Relaxed structures from a DFT study of the aqueous cleavage of the Si-O bond of Si(OH)-O at a bridgehead of the cage Si(OSiH2O)3SiH (a cluster model of SiO2) by F⁻; 3 further explicit waters

They can include metastable forms and fragments. Learned potentials proposed many of the starting structures.

The reactants' complex (1 F, 14 H, 10 O and 5 Si atoms, charge -1, singlet), relaxed in B3LYP-D4 in a continuum of water:
30
pbc="F F F"
O 2.113 1.458 0.718
Si 0.913 0.421 0.923
O -0.548 1.104 0.672
Si -2.161 0.898 0.465
O -2.613 -0.503 1.207
Si -2.004 -1.965 1.611
O -1.087 -1.804 2.953
Si 0.073 -0.858 3.641
O 0.955 -0.151 2.451
O -1.053 -2.482 0.388
Si 0.45 -2.397 -0.273
O 1.031 -0.867 -0.094
F 2.356 2.582 -1.462
O -0.507 0.51 -3.306
O -0.156 3.124 -2.196
O 2.167 0.26 -2.669
H 2.227 1.952 -0.179
H -2.464 0.795 -0.974
H -2.873 2.014 1.111
H -3.087 -2.914 1.852
H 0.963 -1.719 4.439
H -0.579 0.186 4.454
H 0.349 -2.687 -1.713
H 1.34 -3.339 0.433
H 0.449 0.347 -3.108
H -0.989 -0.06 -2.688
H -0.408 2.26 -2.583
H 0.778 2.98 -1.907
H 2.299 1.164 -2.276
H 2.067 -0.312 -1.89

The products' complex (1 F, 14 H, 10 O and 5 Si atoms, charge -1, singlet), relaxed in B3LYP-D4 in a continuum of water:
30
pbc="F F F"
O -1.689 -0.375 -0.069
Si -1.063 -0.523 1.369
O -0.447 0.862 1.986
Si 0.565 2.127 1.744
O 1.858 1.631 0.862
Si 2.83 0.393 0.435
O 2.653 -0.825 1.512
Si 1.616 -2.001 2.006
O 0.117 -1.657 1.436
O 2.416 -0.127 -1.048
Si 1.381 -0.955 -2.027
O -0.087 -0.241 -2.086
F -2.167 -0.984 2.457
O -0.52 2.566 -2.152
O -3.155 -2.353 -1.169
O -2.79 2.022 -0.584
H -0.724 -0.32 -1.294
H -0.119 3.193 0.992
H 1.025 2.593 3.066
H 4.222 0.841 0.429
H 1.618 -2.015 3.481
H 2.03 -3.295 1.436
H 1.277 -2.337 -1.504
H 1.948 -0.916 -3.388
H -1.343 2.507 -1.616
H -0.254 1.627 -2.233
H -2.548 -2.799 -1.777
H -2.609 -1.632 -0.758
H -2.446 1.106 -0.395
H -3.594 1.888 -1.108

An intermediate (1 F, 14 H, 10 O and 5 Si atoms, charge -1, singlet), relaxed in B3LYP-D4 in a continuum of water:
30
pbc="F F F"
O 1.428 -0.73 -1.78
Si 0.209 -1.258 -0.747
O -1.411 -1.311 -1.173
Si -2.76 -0.505 -0.734
O -2.934 -0.503 0.906
Si -2.133 -0.48 2.328
O -1.421 -1.935 2.57
Si -0.087 -2.712 1.976
O 0.565 -1.795 0.802
O -0.983 0.679 2.286
Si 0.224 1.156 1.253
O 0.055 0.42 -0.184
F 0.407 -2.852 -1.377
O 2.281 3.353 -1.456
O -0.173 2.204 -2.255
O 3.45 0.873 -0.856
H 1.792 -1.442 -2.327
H -3.917 -1.232 -1.293
H -2.746 0.895 -1.203
H -3.072 -0.216 3.416
H -0.529 -4.029 1.473
H 0.902 -2.851 3.062
H 1.516 0.85 1.905
H 0.076 2.612 1.053
H 1.4 3.048 -1.763
H 2.735 2.519 -1.2
H -0.974 2.724 -2.09
H -0.151 1.539 -1.525
H 2.719 0.281 -1.162
H 3.528 0.699 0.094

A reactant or product on its own (8 H, 7 O and 5 Si atoms, singlet), relaxed in B3LYP-D4 in a continuum of water:
20
pbc="F F F"
O 3.121 0.729 -0.788
Si 1.586 0.39 -0.397
O 1.394 -1.207 -0.616
Si 0.344 -2.466 -0.473
O -1.126 -1.88 -0.032
Si -1.972 -0.577 0.472
O -1.978 0.54 -0.719
Si -1.043 1.428 -1.739
O 0.536 1.197 -1.345
O -1.23 0.056 1.782
Si 0.129 0.795 2.339
O 1.268 0.768 1.154
H 3.446 1.64 -0.723
H 0.219 -3.132 -1.781
H 0.834 -3.377 0.578
H -3.339 -0.963 0.806
H -1.264 0.962 -3.12
H -1.373 2.854 -1.568
H -0.185 2.198 2.667
H 0.635 0.046 3.503

A reactant or product on its own (1 F, 9 H, 7 O and 5 Si atoms, singlet), relaxed in B3LYP-D4 in a continuum of water:
22
pbc="F F F"
O -1.366 1.223 1.513
Si 0.002 0.912 2.397
O 0.59 -0.575 2.043
Si 0.97 -1.703 0.928
O -0.377 -2.135 0.122
Si -1.613 -1.728 -0.874
O -1.218 -0.364 -1.699
Si -0.555 1.103 -1.81
O -1.375 2.241 -1.01
F -0.61 1.538 -3.349
O 0.993 1.042 -1.353
Si 2.382 0.194 -1.107
O 2.05 -1.075 -0.122
H -2.198 0.769 1.729
H -0.293 0.941 3.841
H 0.961 1.943 1.964
H 1.547 -2.873 1.585
H -1.811 -2.811 -1.851
H -2.818 -1.466 -0.064
H -1.485 2.059 -0.047
H 3.34 1.095 -0.445
H 2.883 -0.329 -2.391
